Relaxed point defects in NbPO5 (P212121)

Each is one defect in a periodic cell, named by the atoms that it adds and removes. Nearby atoms may have rearranged, and its site needn't be the most stable one. Unless it was free, the lattice is the bulk crystal's, which may come from another functional.

P in place of one O atom (Nb16O79P17, charge +1), loosely relaxed in r2SCAN:
112
Lattice="10.6385 6.6786 0 10.6385 -6.6786 0 0 6.6786 -11.292" pbc="T T T"
O 10.824 1.839 -11.277
O 8.18 8.095 -11.235
O 18.781 8.105 -11.145
O 13.493 8.16 -11.137
O 2.839 8.161 -10.973
Nb 6.598 7.196 -10.612
Nb 11.91 7.248 -10.61
Nb 17.173 7.189 -10.596
Nb 11.918 0.495 -10.473
O 4.02 3.94 -10.466
O 9.256 3.894 -10.331
O 14.694 3.9 -10.328
O 9.187 10.539 -10.324
O 10.229 6.192 -10.161
O 20.884 6.098 -10.03
O 4.927 6.222 -10.03
O 15.534 6.201 -9.938
O 13.07 5.743 -9.796
O 7.778 5.794 -9.732
O 18.41 5.802 -9.658
P 3.919 5.18 -9.577
P 9.185 5.238 -9.617
O 2.505 5.733 -9.611
P 14.464 5.193 -9.547
P 19.785 5.174 -9.536
O 6.489 1.519 -8.882
O 6.582 8.165 -8.869
O 11.847 8.165 -8.852
O 11.738 1.204 -8.553
O 4.295 4.751 -8.161
O 20.07 4.838 -8.066
O 14.595 4.877 -8.055
O 9.487 5.018 -8.136
P 6.836 1.881 -7.44
O 8.2 2.544 -7.408
P 12.105 8.526 -7.383
P 6.742 8.596 -7.413
P 11.986 1.968 -7.274
O 13.421 2.416 -7.188
O 13.492 9.136 -7.249
O 8.152 9.157 -7.23
O 16.325 2.963 -7.09
O 10.976 3.053 -7.032
O 5.76 2.821 -6.899
O 11.022 9.492 -6.913
O 6.797 0.605 -6.595
O 12.021 7.224 -6.583
O 6.546 7.394 -6.497
Nb 4.137 3.859 -6.404
Nb 9.268 4.064 -6.442
Nb 14.679 3.895 -6.341
Nb 19.994 3.859 -6.35
O 2.542 4.923 -6.11
O 11.677 0.956 -6.029
O 7.719 5.001 -6.006
O 18.457 4.836 -5.8
O 13.094 4.753 -5.711
O 5.138 5.186 -5.465
O 15.775 5.212 -5.506
O 10.492 -1.505 -5.419
O 10.412 5.212 -5.447
Nb 6.714 -0.529 -4.949
Nb 12.026 6.122 -4.915
Nb 6.677 6.179 -4.901
Nb 12.145 -0.847 -4.834
O 14.718 2.639 -4.788
O 8.879 2.915 -4.812
O 3.967 2.778 -4.709
O 19.926 2.757 -4.687
O 13.887 0.281 -4.442
O 8.404 0.494 -4.359
O 13.682 7.162 -4.365
P 11.445 1.548 -4.343
O 8.377 7.147 -4.323
O 5.497 0.9 -4.064
O 10.845 7.588 -4.084
P 9.306 1.669 -4.04
O 16.229 0.881 -3.889
P 14.789 1.383 -3.915
P 4.094 1.48 -3.901
P 9.445 8.139 -3.887
O 12.18 -1.747 -3.156
O 6.807 -1.51 -3.236
O 6.775 5.119 -3.228
O 12.047 5.225 -3.152
O 14.379 1.776 -2.494
O 9.31 1.919 -2.53
O 3.821 1.805 -2.424
O 19.899 1.782 -2.403
P 6.542 -1.925 -1.784
P 6.493 4.744 -1.766
O 15.798 4.119 -1.716
P 11.836 4.84 -1.689
P 11.849 -1.93 -1.643
O 5.098 4.155 -1.647
O 10.453 -2.489 -1.533
O 10.431 4.295 -1.508
O 7.621 -2.89 -1.327
O 7.568 3.762 -1.327
O 12.894 3.82 -1.303
O 12.894 -2.878 -1.103
O 11.96 -0.55 -1.016
O 6.582 -0.653 -0.937
O 17.224 -0.667 -0.913
O 12.017 6.113 -0.852
Nb 14.56 2.772 -0.775
Nb 9.243 -3.953 -0.658
Nb 3.929 2.737 -0.662
Nb 9.24 2.797 -0.707
O 5.524 1.843 -0.186
O 16.126 1.799 -0.228
O 10.84 1.89 -0.182

P in place of one O atom (Nb16O79P17, charge +3), loosely relaxed in r2SCAN:
112
Lattice="10.6385 6.6786 0 10.6385 -6.6786 0 0 6.6786 -11.292" pbc="T T T"
O 13.422 8.062 -11.165
O 2.791 8.18 -11.231
O 8.158 1.479 -11.093
Nb 11.872 0.542 -10.614
Nb 6.522 7.214 -10.62
Nb 17.243 7.213 -10.57
O 3.911 3.915 -10.406
O 9.323 3.983 -10.402
O 9.276 10.567 -10.373
O 14.589 3.865 -10.318
Nb 11.998 7.19 -10.308
O 15.551 6.163 -10.069
O 4.935 6.17 -10.039
O 20.865 6.17 -10.019
O 10.308 6.215 -9.901
O 7.825 5.89 -9.762
O 18.405 5.732 -9.699
O 2.473 5.841 -9.716
O 13.108 5.752 -9.684
P 3.838 5.202 -9.584
P 9.176 5.231 -9.537
P 14.56 5.161 -9.537
P 19.811 5.212 -9.52
O 11.856 1.536 -8.913
O 6.544 8.244 -8.935
O 6.561 1.421 -8.82
O 11.84 8.33 -8.821
O 4.102 4.845 -8.129
O 20.084 4.822 -8.09
O 9.327 4.86 -8.07
O 14.776 4.912 -8.066
P 12.106 1.943 -7.461
P 6.823 1.852 -7.377
P 6.775 8.566 -7.447
O 13.508 2.49 -7.306
P 12.093 8.612 -7.289
O 8.163 9.164 -7.287
O 8.225 2.4 -7.234
O 13.504 9.138 -7.212
O 16.328 2.833 -6.965
O 5.774 2.907 -7.032
O 11.05 2.946 -7.043
O 11.035 9.578 -6.848
O 6.702 7.242 -6.675
O 11.946 0.667 -6.612
O 11.958 7.262 -6.605
O 6.626 0.642 -6.475
Nb 4.161 3.868 -6.41
Nb 9.389 3.865 -6.329
Nb 14.696 3.895 -6.332
Nb 19.941 3.897 -6.314
O 2.468 4.802 -5.874
O 7.777 4.744 -5.753
O 13.099 4.832 -5.825
O 18.391 4.845 -5.815
O 5.112 5.232 -5.561
O 10.412 -1.433 -5.531
O 10.429 5.198 -5.479
O 15.761 5.206 -5.469
Nb 12.064 -0.59 -5.119
Nb 6.73 6.153 -5.017
Nb 6.685 -0.533 -4.873
Nb 12.023 6.127 -4.942
O 4.121 2.739 -4.782
O 9.51 2.632 -4.714
O 14.618 2.772 -4.707
O 19.927 2.768 -4.691
O 13.594 0.533 -4.369
O 8.339 7.172 -4.383
O 13.647 7.211 -4.383
O 8.366 0.463 -4.272
P 9.722 1.181 -4.198
O 16.097 0.85 -4.144
O 10.801 7.554 -4.049
O 5.46 0.82 -3.916
P 4.093 1.483 -3.911
P 14.725 1.454 -3.936
P 9.411 8.141 -3.897
O 11.999 -1.419 -3.286
O 6.697 5.192 -3.264
O 6.767 -1.588 -3.207
O 12.088 5.142 -3.223
O 3.754 1.944 -2.488
O 9.808 1.418 -2.448
O 14.548 1.774 -2.443
O 19.776 1.791 -2.427
P 11.748 -1.826 -1.85
P 11.347 1.209 -1.855
P 11.833 4.76 -1.771
P 6.468 4.858 -1.813
O 10.417 -2.508 -1.694
P 6.498 -1.91 -1.742
O 10.439 4.12 -1.661
O 15.747 -2.424 -1.584
O 15.739 4.173 -1.608
O 7.574 3.8 -1.446
O 12.888 3.759 -1.328
O 7.551 -2.882 -1.248
O 12.901 -2.556 -1.222
O 11.568 -0.384 -1.112
O 6.574 -0.605 -0.951
O 17.341 -0.605 -0.938
O 11.893 6.021 -0.922
Nb 9.222 -3.897 -0.717
Nb 3.885 2.808 -0.734
Nb 14.58 2.762 -0.741
Nb 9.091 2.915 -0.699
O 10.901 1.753 -0.403
O 10.797 -4.831 -0.186
O 5.471 1.865 -0.224
O 16.112 1.833 -0.122
O 8.168 1.481 -0.013

P in place of one O atom (Nb16O79P17, charge +5), loosely relaxed in r2SCAN:
112
Lattice="10.6385 6.6786 0 10.6385 -6.6786 0 0 6.6786 -11.292" pbc="T T T"
O 2.809 8.178 -11.184
O 18.757 8.165 -11.227
O 8.19 8.178 -11.084
Nb 11.899 0.522 -10.607
Nb 17.303 7.206 -10.564
Nb 6.488 7.254 -10.614
O 3.792 3.953 -10.47
O 9.35 3.873 -10.367
O 14.53 3.949 -10.386
O 9.317 10.568 -10.27
Nb 11.831 7.091 -10.224
O 4.897 6.16 -10.123
O 20.865 6.193 -10.071
O 15.616 6.185 -9.96
O 7.733 5.753 -9.869
O 10.22 6.158 -9.939
O 18.429 5.757 -9.696
O 13.16 5.89 -9.661
P 9.066 5.137 -9.605
P 3.825 5.217 -9.586
O 2.463 5.874 -9.59
P 14.584 5.187 -9.533
P 19.845 5.242 -9.501
O 6.727 1.523 -8.87
O 11.741 1.481 -8.873
O 6.519 8.135 -8.866
O 11.823 8.307 -8.826
O 4.21 4.794 -8.176
O 14.716 4.84 -8.073
O 9.241 4.887 -8.113
O 20.135 4.945 -8.047
P 6.902 1.798 -7.38
P 12.015 1.882 -7.433
P 6.799 8.571 -7.416
O 8.162 9.241 -7.352
O 13.445 2.411 -7.33
P 12.148 8.631 -7.292
O 13.563 9.142 -7.31
O 8.291 2.316 -7.08
O 16.313 2.816 -6.969
O 5.857 2.856 -6.999
O 11.018 2.941 -7.002
O 11.095 9.611 -6.868
O 6.575 0.521 -6.62
O 6.797 7.288 -6.569
O 12.037 7.29 -6.593
O 11.87 0.666 -6.504
Nb 4.266 3.819 -6.456
Nb 14.597 3.763 -6.397
Nb 9.388 3.971 -6.418
Nb 19.989 3.926 -6.336
O 2.501 4.728 -5.979
O 13.075 4.763 -5.816
O 18.409 4.827 -5.825
O 7.772 4.705 -5.745
O 5.141 5.205 -5.573
O 10.44 5.268 -5.58
O 15.67 5.129 -5.46
O 10.433 -1.43 -5.437
Nb 12.17 -0.716 -5.138
Nb 6.545 -0.647 -5.007
Nb 6.755 6.134 -4.965
Nb 12.062 6.13 -4.929
O 4.077 2.713 -4.812
O 14.612 2.673 -4.77
O 19.918 2.7 -4.798
O 9.542 2.855 -4.56
O 8.337 0.593 -4.543
O 13.707 7.14 -4.364
O 13.639 0.442 -4.335
O 8.397 7.09 -4.33
O 16.132 0.801 -4.108
O 10.852 7.568 -4.083
O 5.53 0.856 -4.007
P 14.753 1.401 -3.936
P 4.136 1.462 -3.935
P 9.448 8.119 -3.95
P 8.932 1.724 -3.849
O 6.841 -1.528 -3.253
O 12.022 -1.408 -3.27
O 6.755 5.125 -3.229
O 11.982 5.154 -3.22
O 14.598 1.802 -2.467
O 3.834 1.883 -2.491
O 19.83 1.858 -2.498
O 9.033 1.694 -2.381
P 6.605 -1.8 -1.778
P 11.794 -1.828 -1.835
P 11.809 4.723 -1.764
P 6.462 4.845 -1.772
O 10.421 -2.41 -1.629
O 15.73 -2.439 -1.607
O 10.414 4.117 -1.574
O 15.825 4.242 -1.634
P 12.028 1.284 -1.466
O 12.85 3.648 -1.451
O 12.894 -2.715 -1.318
O 7.549 3.836 -1.275
O 7.627 -2.775 -1.248
O 6.601 -0.481 -1.027
O 11.83 -0.459 -1.01
O 17.255 -0.572 -0.939
O 12.004 5.942 -0.87
Nb 9.279 -3.903 -0.788
Nb 3.87 2.806 -0.767
Nb 14.715 2.893 -0.805
Nb 9.083 2.899 -0.598
O 10.856 1.674 -0.388
O 13.173 1.358 -0.3
O 10.812 -4.86 -0.239
O 5.482 1.921 -0.175
O 16.009 1.842 -0.041

P in place of one O atom (Nb16O79P17, charge -1), loosely relaxed in r2SCAN:
112
Lattice="10.6385 6.6786 0 10.6385 -6.6786 0 0 6.6786 -11.292" pbc="T T T"
O 13.465 8.159 -11.162
O 2.863 8.122 -11.138
O 18.794 8.136 -11.145
O 8.166 8.173 -11.041
Nb 11.879 7.218 -10.646
Nb 17.187 7.247 -10.591
Nb 11.899 0.573 -10.549
Nb 6.573 7.221 -10.549
O 9.253 3.907 -10.365
O 3.897 3.96 -10.399
O 14.617 3.912 -10.35
O 9.372 10.623 -10.303
O 10.235 6.175 -10.076
O 4.913 6.199 -10.008
O 15.55 6.189 -9.998
O 10.229 -0.421 -9.941
O 13.087 5.794 -9.725
O 18.408 5.779 -9.747
P 9.188 5.202 -9.556
O 2.456 5.842 -9.625
O 7.792 5.795 -9.641
P 3.843 5.22 -9.536
P 14.477 5.208 -9.547
P 19.812 5.247 -9.524
O 11.848 1.617 -8.868
O 11.821 8.174 -8.887
O 6.519 1.469 -8.84
O 6.525 8.181 -8.822
O 4.154 4.836 -8.1
O 9.534 4.86 -8.109
O 14.704 4.875 -8.073
O 20.027 4.928 -8.043
P 12.11 1.831 -7.363
P 6.809 1.89 -7.394
O 8.207 2.495 -7.367
P 12.102 8.548 -7.426
P 6.804 8.587 -7.371
O 13.504 9.119 -7.302
O 8.202 9.172 -7.267
O 13.48 2.481 -7.219
O 16.382 2.92 -6.97
O 11.048 9.559 -6.976
O 5.753 2.845 -6.92
O 11.012 2.751 -6.824
O 12.08 0.469 -6.698
O 11.986 7.274 -6.579
O 6.793 0.608 -6.545
O 6.673 7.335 -6.514
Nb 9.368 3.877 -6.379
Nb 4.005 3.898 -6.342
Nb 14.709 3.887 -6.339
Nb 20.052 3.919 -6.335
O 7.831 4.894 -5.915
O 2.532 4.808 -5.804
O 13.137 4.802 -5.752
O 18.452 4.788 -5.763
O 5.189 5.191 -5.468
O 10.484 5.165 -5.475
O 15.794 5.221 -5.5
O 10.437 -1.404 -5.444
Nb 6.748 -0.545 -4.927
Nb 11.977 -0.436 -4.853
Nb 6.726 6.109 -4.929
Nb 12.036 6.125 -4.936
O 4.022 2.723 -4.716
O 14.728 2.692 -4.74
O 20.007 2.739 -4.731
O 9.024 2.799 -4.739
O 13.868 0.355 -4.394
O 8.434 7.126 -4.359
O 8.432 0.435 -4.292
O 13.716 7.134 -4.345
O 5.538 0.862 -4.025
O 16.266 0.884 -3.952
O 10.878 7.573 -4.025
P 4.138 1.447 -3.9
P 14.836 1.407 -3.904
P 9.469 8.13 -3.909
P 9.319 1.59 -3.82
P 11.389 1.494 -3.624
O 12.138 -1.693 -3.24
O 6.777 -1.525 -3.196
O 6.841 5.095 -3.196
O 12.059 5.199 -3.182
O 3.888 1.799 -2.429
O 14.522 1.799 -2.449
O 19.834 1.817 -2.447
O 8.807 1.962 -2.405
P 11.851 -1.924 -1.772
P 6.517 -1.88 -1.735
P 6.491 4.839 -1.728
P 11.798 4.795 -1.734
O 10.441 -2.476 -1.588
O 15.75 -2.473 -1.628
O 10.406 4.197 -1.611
O 15.753 4.225 -1.609
O 7.571 -2.881 -1.289
O 12.878 3.806 -1.319
O 12.89 -2.903 -1.228
O 7.545 3.947 -1.093
O 11.973 -0.612 -0.979
O 17.14 -0.498 -0.992
O 6.643 -0.604 -0.9
O 11.903 6.047 -0.865
Nb 9.237 -3.904 -0.716
Nb 3.924 2.773 -0.704
Nb 9.181 2.819 -0.656
Nb 14.534 2.798 -0.735
O 10.83 -4.82 -0.169
O 10.782 1.82 -0.245
O 5.524 1.858 -0.144
O 16.123 1.915 -0.114

P in place of one O atom (Nb16O79P17, charge +2, atomic moments summing to 0.6 μB), loosely relaxed in r2SCAN:
112
Lattice="10.6385 6.6786 0 10.6385 -6.6786 0 0 6.6786 -11.292" pbc="T T T"
O 10.82 1.844 -11.27
O 8.174 8.094 -11.235
O 18.781 8.113 -11.152
O 13.495 8.164 -11.13
O 2.829 8.175 -10.969
Nb 6.587 7.203 -10.605
Nb 11.912 7.246 -10.621
Nb 17.181 7.182 -10.613
Nb 11.911 0.497 -10.491
O 4.042 3.946 -10.441
O 9.276 3.895 -10.329
O 14.683 3.907 -10.339
O 9.167 10.538 -10.308
O 10.224 6.203 -10.172
O 20.89 6.085 -10.04
O 4.929 6.227 -9.971
O 15.536 6.204 -9.944
O 13.066 5.747 -9.802
O 7.772 5.785 -9.751
O 18.412 5.812 -9.652
P 3.907 5.186 -9.557
P 9.183 5.247 -9.635
P 14.462 5.2 -9.56
O 2.495 5.732 -9.62
P 19.784 5.182 -9.53
O 6.516 1.502 -8.881
O 6.601 8.176 -8.866
O 11.852 8.152 -8.85
O 11.718 1.158 -8.517
O 4.235 4.745 -8.124
O 20.069 4.839 -8.062
O 14.594 4.873 -8.066
O 9.472 5.042 -8.143
P 6.906 1.837 -7.453
O 8.251 2.529 -7.42
P 12.121 8.516 -7.386
P 6.749 8.596 -7.407
P 11.992 1.981 -7.294
O 13.521 9.107 -7.255
O 13.431 2.39 -7.184
O 8.161 9.151 -7.21
O 16.331 2.959 -7.075
O 10.998 3.074 -7.046
O 5.824 2.789 -6.9
O 11.049 9.498 -6.917
O 6.859 0.582 -6.589
O 12.028 7.226 -6.568
Nb 9.27 4.09 -6.462
O 6.546 7.385 -6.499
Nb 4.228 3.765 -6.419
Nb 14.682 3.907 -6.357
Nb 20.013 3.851 -6.354
O 2.487 4.767 -6.034
O 7.69 4.975 -5.998
O 11.647 1.024 -5.948
O 18.464 4.807 -5.782
O 13.09 4.747 -5.719
O 10.492 -1.445 -5.465
O 5.099 5.17 -5.488
O 10.408 5.207 -5.455
O 15.78 5.218 -5.516
Nb 12.182 -0.88 -4.911
Nb 6.731 -0.564 -4.939
Nb 12.033 6.119 -4.906
Nb 6.66 6.181 -4.904
O 14.699 2.661 -4.782
O 8.896 2.913 -4.81
O 4.009 2.734 -4.719
O 19.967 2.759 -4.687
O 13.742 0.361 -4.413
O 8.457 0.465 -4.352
P 11.435 1.817 -4.419
O 13.693 7.136 -4.348
O 8.34 7.175 -4.331
O 5.518 0.869 -4.056
O 10.823 7.548 -4.074
P 9.28 1.674 -4.013
O 16.134 0.826 -3.916
P 4.116 1.446 -3.887
P 14.736 1.417 -3.902
P 9.436 8.136 -3.884
O 12.154 -1.714 -3.199
O 6.813 -1.516 -3.223
O 6.76 5.124 -3.239
O 12.04 5.194 -3.157
O 14.358 1.798 -2.481
O 9.305 1.928 -2.519
O 3.841 1.788 -2.42
O 19.887 1.784 -2.403
P 6.535 -1.92 -1.767
P 6.493 4.741 -1.774
P 11.847 -1.916 -1.676
O 15.797 4.114 -1.713
P 11.833 4.841 -1.682
O 10.457 -2.49 -1.557
O 5.1 4.155 -1.649
O 10.429 4.3 -1.489
O 7.622 -2.87 -1.299
O 7.573 3.762 -1.345
O 12.895 3.834 -1.276
O 12.906 -2.865 -1.165
O 11.959 -0.539 -1.041
O 17.235 -0.668 -0.922
O 6.547 -0.642 -0.931
O 12.016 6.133 -0.872
Nb 9.245 -3.942 -0.663
Nb 3.923 2.747 -0.667
Nb 9.235 2.804 -0.679
Nb 14.561 2.785 -0.75
O 5.513 1.848 -0.172
O 16.127 1.803 -0.223
O 10.841 1.897 -0.178

P in place of one O atom (Nb16O79P17, charge +4, atomic moments summing to 0.6 μB), loosely relaxed in r2SCAN:
112
Lattice="10.6385 6.6786 0 10.6385 -6.6786 0 0 6.6786 -11.292" pbc="T T T"
O 13.409 8.07 -11.174
O 2.794 8.184 -11.221
O 8.16 1.478 -11.112
Nb 11.876 0.54 -10.621
Nb 6.518 7.228 -10.628
Nb 17.252 7.213 -10.576
O 3.911 3.93 -10.427
O 9.344 3.984 -10.421
O 14.588 3.879 -10.333
Nb 12.014 7.202 -10.29
O 9.283 10.568 -10.295
O 4.936 6.187 -10.042
O 15.561 6.171 -10.041
O 20.861 6.181 -10.019
O 10.304 6.235 -9.944
O 7.82 5.883 -9.797
O 18.403 5.737 -9.676
O 2.477 5.847 -9.702
O 13.113 5.763 -9.668
P 3.845 5.21 -9.593
P 9.179 5.248 -9.594
P 14.565 5.164 -9.536
P 19.814 5.246 -9.475
O 11.814 1.501 -8.894
O 6.576 8.247 -8.932
O 6.619 1.425 -8.825
O 11.831 8.345 -8.811
O 4.135 4.826 -8.147
O 9.33 4.889 -8.112
O 14.765 4.88 -8.067
O 20.103 4.883 -8.041
P 6.874 1.814 -7.374
P 12.058 1.909 -7.448
P 6.788 8.58 -7.442
O 13.475 2.447 -7.309
P 12.105 8.629 -7.281
O 8.162 9.211 -7.267
O 8.275 2.354 -7.187
O 13.533 9.12 -7.226
O 16.312 2.822 -6.969
O 5.839 2.895 -7.037
O 11.032 2.939 -7.027
O 11.067 9.618 -6.836
O 6.728 7.255 -6.666
O 11.899 0.665 -6.557
O 11.953 7.282 -6.594
O 6.614 0.608 -6.488
Nb 4.236 3.822 -6.453
Nb 14.631 3.827 -6.371
Nb 9.382 3.936 -6.407
Nb 19.961 3.926 -6.283
O 2.482 4.732 -5.953
O 7.772 4.737 -5.776
O 13.081 4.811 -5.839
O 18.403 4.857 -5.784
O 5.115 5.22 -5.578
O 10.415 -1.388 -5.454
O 10.426 5.215 -5.512
O 15.698 5.173 -5.469
Nb 12.153 -0.679 -5.15
Nb 6.725 6.157 -5.016
Nb 6.571 -0.598 -4.902
Nb 12.028 6.133 -4.939
O 4.138 2.728 -4.803
O 14.596 2.739 -4.722
O 19.947 2.761 -4.695
O 9.52 2.724 -4.632
O 13.616 0.488 -4.375
O 8.341 7.166 -4.391
O 13.639 7.212 -4.388
O 8.25 0.524 -4.235
O 16.105 0.842 -4.146
P 9.488 1.328 -4.078
O 10.802 7.538 -4.048
O 5.444 0.807 -3.907
P 14.728 1.436 -3.934
P 4.087 1.486 -3.913
P 9.415 8.131 -3.903
O 12.039 -1.43 -3.296
O 6.712 5.186 -3.266
O 6.757 -1.596 -3.215
O 12.068 5.138 -3.229
O 9.794 1.359 -2.465
O 3.734 1.96 -2.498
O 14.547 1.759 -2.447
O 19.777 1.786 -2.436
P 11.759 -1.836 -1.864
P 11.381 1.183 -1.846
P 11.83 4.751 -1.774
P 6.477 4.857 -1.813
O 10.423 -2.502 -1.719
P 6.505 -1.902 -1.744
O 10.436 4.103 -1.651
O 15.757 -2.431 -1.592
O 15.747 4.169 -1.611
O 7.591 3.815 -1.42
O 12.891 3.751 -1.345
O 7.564 -2.867 -1.248
O 12.903 -2.554 -1.215
O 11.58 -0.378 -1.136
O 6.567 -0.591 -0.964
O 17.335 -0.6 -0.939
O 11.888 6.009 -0.919
Nb 9.227 -3.903 -0.734
Nb 3.884 2.814 -0.739
Nb 14.593 2.775 -0.748
Nb 9.099 2.957 -0.622
O 10.891 1.744 -0.429
O 10.804 -4.83 -0.193
O 5.473 1.876 -0.23
O 16.104 1.833 -0.109
O 8.177 1.492 -0.01
